Relaxed structures from a DFT study of these cases:
- MoOF4 adsorbed on a full inhibitor layer of bis(dimethylamino)dimethylsilane (bound by SiMe2(NMe2)2 → SiC4H12N* + C2H6N*; 1.1 per nm²) on bare TiN(100)
- the reaction MoOF4 → MoOF3* + F* at a full inhibitor layer of bis(dimethylamino)dimethylsilane (bound by SiMe2(NMe2)2 → SiC4H12N* + C2H6N*; 1.1 per nm²) on bare TiN(100)
- MoOF4 adsorbed on a full inhibitor layer of bis(dimethylamino)dimethylsilane (bound by SiMe2(NMe2)2 → SiC4H12N* + C2H6N*; 1.1 per nm²), less one molecule per cell, on bare TiN(100)

They can include metastable forms and reference structures, such as a clean host or a free molecule. Learned potentials proposed many of the starting structures, and made any amorphous part.

A slab (C6F4H18MoN82OSiTi80), relaxed in r2SCAN+rVV10 with the first 80 atoms held:
193
Lattice="13.3585 0 0 0 13.3585 0 0 0 22.5" pbc="T T F"
N 0 0 6
N 6.679 0 6
Ti 4.676 0.668 6
Ti 11.355 0.668 6
N 2.672 1.336 6
N 9.351 1.336 6
Ti 0.668 2.004 6
Ti 7.347 2.004 6
N 5.343 2.672 6
N 12.023 2.672 6
Ti 3.34 3.34 6
Ti 10.019 3.34 6
N 1.336 4.008 6
N 8.015 4.008 6
Ti 6.011 4.676 6
Ti 12.691 4.676 6
N 4.008 5.343 6
N 10.687 5.343 6
Ti 2.004 6.011 6
Ti 8.683 6.011 6
N 0 6.679 6
N 6.679 6.679 6
Ti 4.676 7.347 6
Ti 11.355 7.347 6
N 2.672 8.015 6
N 9.351 8.015 6
Ti 0.668 8.683 6
Ti 7.347 8.683 6
N 5.343 9.351 6
N 12.023 9.351 6
Ti 3.34 10.019 6
Ti 10.019 10.019 6
N 1.336 10.687 6
N 8.015 10.687 6
Ti 6.011 11.355 6
Ti 12.691 11.355 6
N 4.008 12.023 6
N 10.687 12.023 6
Ti 2.004 12.691 6
Ti 8.683 12.691 6
Ti 0 0 8.112
Ti 6.679 0 8.112
N 4.676 0.668 8.112
N 11.355 0.668 8.112
Ti 2.672 1.336 8.112
Ti 9.351 1.336 8.112
N 0.668 2.004 8.112
N 7.347 2.004 8.112
Ti 5.343 2.672 8.112
Ti 12.023 2.672 8.112
N 3.34 3.34 8.112
N 10.019 3.34 8.112
Ti 1.336 4.008 8.112
Ti 8.015 4.008 8.112
N 6.011 4.676 8.112
N 12.691 4.676 8.112
Ti 4.008 5.343 8.112
Ti 10.687 5.343 8.112
N 2.004 6.011 8.112
N 8.683 6.011 8.112
Ti 0 6.679 8.112
Ti 6.679 6.679 8.112
N 4.676 7.347 8.112
N 11.355 7.347 8.112
Ti 2.672 8.015 8.112
Ti 9.351 8.015 8.112
N 0.668 8.683 8.112
N 7.347 8.683 8.112
Ti 5.343 9.351 8.112
Ti 12.023 9.351 8.112
N 3.34 10.019 8.112
N 10.019 10.019 8.112
Ti 1.336 10.687 8.112
Ti 8.015 10.687 8.112
N 6.011 11.355 8.112
N 12.691 11.355 8.112
Ti 4.008 12.023 8.112
Ti 10.687 12.023 8.112
N 2.004 12.691 8.112
N 8.683 12.691 8.112
Ti 11.369 0.644 10.212
Ti 4.69 0.663 10.23
N 2.676 1.331 10.238
N 9.358 1.336 10.236
Ti 0.669 2 10.219
Ti 7.333 1.994 10.226
N 5.342 2.67 10.235
N 12.021 2.669 10.235
Ti 3.344 3.335 10.22
Ti 10.019 3.34 10.211
N 1.335 4.011 10.232
N 8.015 4.007 10.232
Ti 6.006 4.672 10.226
Ti 12.687 4.679 10.214
N 10.687 5.348 10.238
N 4.007 5.353 10.236
Ti 2.005 6.015 10.217
Ti 8.684 6.012 10.215
N 0.003 6.685 10.239
N 6.681 6.68 10.235
Ti 4.69 7.371 10.204
Ti 11.364 7.356 10.214
N 2.665 8.017 10.238
N 9.344 8.021 10.241
Ti 0.643 8.712 10.221
Ti 7.311 8.697 10.218
Ti 3.366 10.013 10.227
Ti 10.054 10.021 10.214
N 8.021 10.683 10.24
Ti 6 11.35 10.229
N 4.004 12.025 10.237
N 10.678 12.026 10.243
Ti 1.987 12.679 10.228
Ti 8.681 12.69 10.232
N 6.683 13.351 10.243
N 5.344 9.352 10.255
N 12.022 9.352 10.268
N 1.345 10.683 10.255
Ti 12.682 11.346 10.297
N 0.001 13.355 10.265
Ti 2.604 1.373 12.222
Ti 9.37 1.365 12.223
Ti 12.026 2.684 12.226
Ti 5.361 2.766 12.235
Ti 1.336 4.021 12.223
Ti 8.031 4.013 12.222
Ti 3.987 5.348 12.223
Ti 10.68 5.333 12.228
Ti -0.001 6.671 12.228
Ti 6.677 6.664 12.226
Ti 2.677 8.009 12.227
Ti 9.354 7.998 12.22
Ti 8.007 10.666 12.223
Ti 3.983 11.944 12.236
N 11.349 0.694 12.329
N 4.668 7.319 12.322
N 11.344 7.319 12.336
N 0.673 8.659 12.335
N 9.99 9.99 12.325
Ti 1.375 10.657 12.349
N 6.016 11.357 12.338
N 12.69 11.377 12.331
N 2.026 12.708 12.328
Ti 6.803 13.348 12.314
Ti 0.022 0.064 12.364
N 0.669 2.021 12.389
N 7.351 2.019 12.361
N 3.338 3.348 12.381
N 10.024 3.344 12.386
N 6.012 4.684 12.399
N 12.689 4.684 12.38
N 2.002 6.016 12.382
N 8.687 6.012 12.387
N 7.349 8.674 12.357
N 3.351 10.01 12.352
Ti 10.631 12.031 12.364
N 8.684 12.697 12.373
Ti 12.013 9.359 12.454
Ti 5.354 9.325 12.562
N 4.667 0.682 12.66
F 1.181 10.717 14.338
Si 4.905 0.522 14.386
Mo 12.45 11.175 14.397
O 10.835 11.902 14.406
F 13.302 13.081 14.365
N 5.262 9.136 14.517
F 11.944 9.214 14.49
N 6.618 0.046 14.621
H 3.156 9.156 14.675
H 3.907 11.55 14.673
H 6.216 11.327 14.832
H 7.377 2.016 14.85
H 5.172 3.001 14.867
H 7.332 9.096 14.912
H 7.925 11.806 15.028
H 8.564 0.712 15.065
C 3.815 12.553 15.117
H 2.756 12.82 15.087
H 3.555 2.416 15.233
H 3.932 7.623 15.177
C 4.033 8.726 15.165
C 6.884 12.086 15.231
C 7.527 1.018 15.253
C 4.613 2.146 15.269
C 6.39 8.748 15.336
H 6.46 7.647 15.439
H 3.999 9.056 16.212
H 4.097 12.408 16.166
H 7.383 1.039 16.34
H 4.902 2.053 16.32
F 12.754 10.998 16.27
H 6.764 12.131 16.321
H 6.302 9.15 16.356
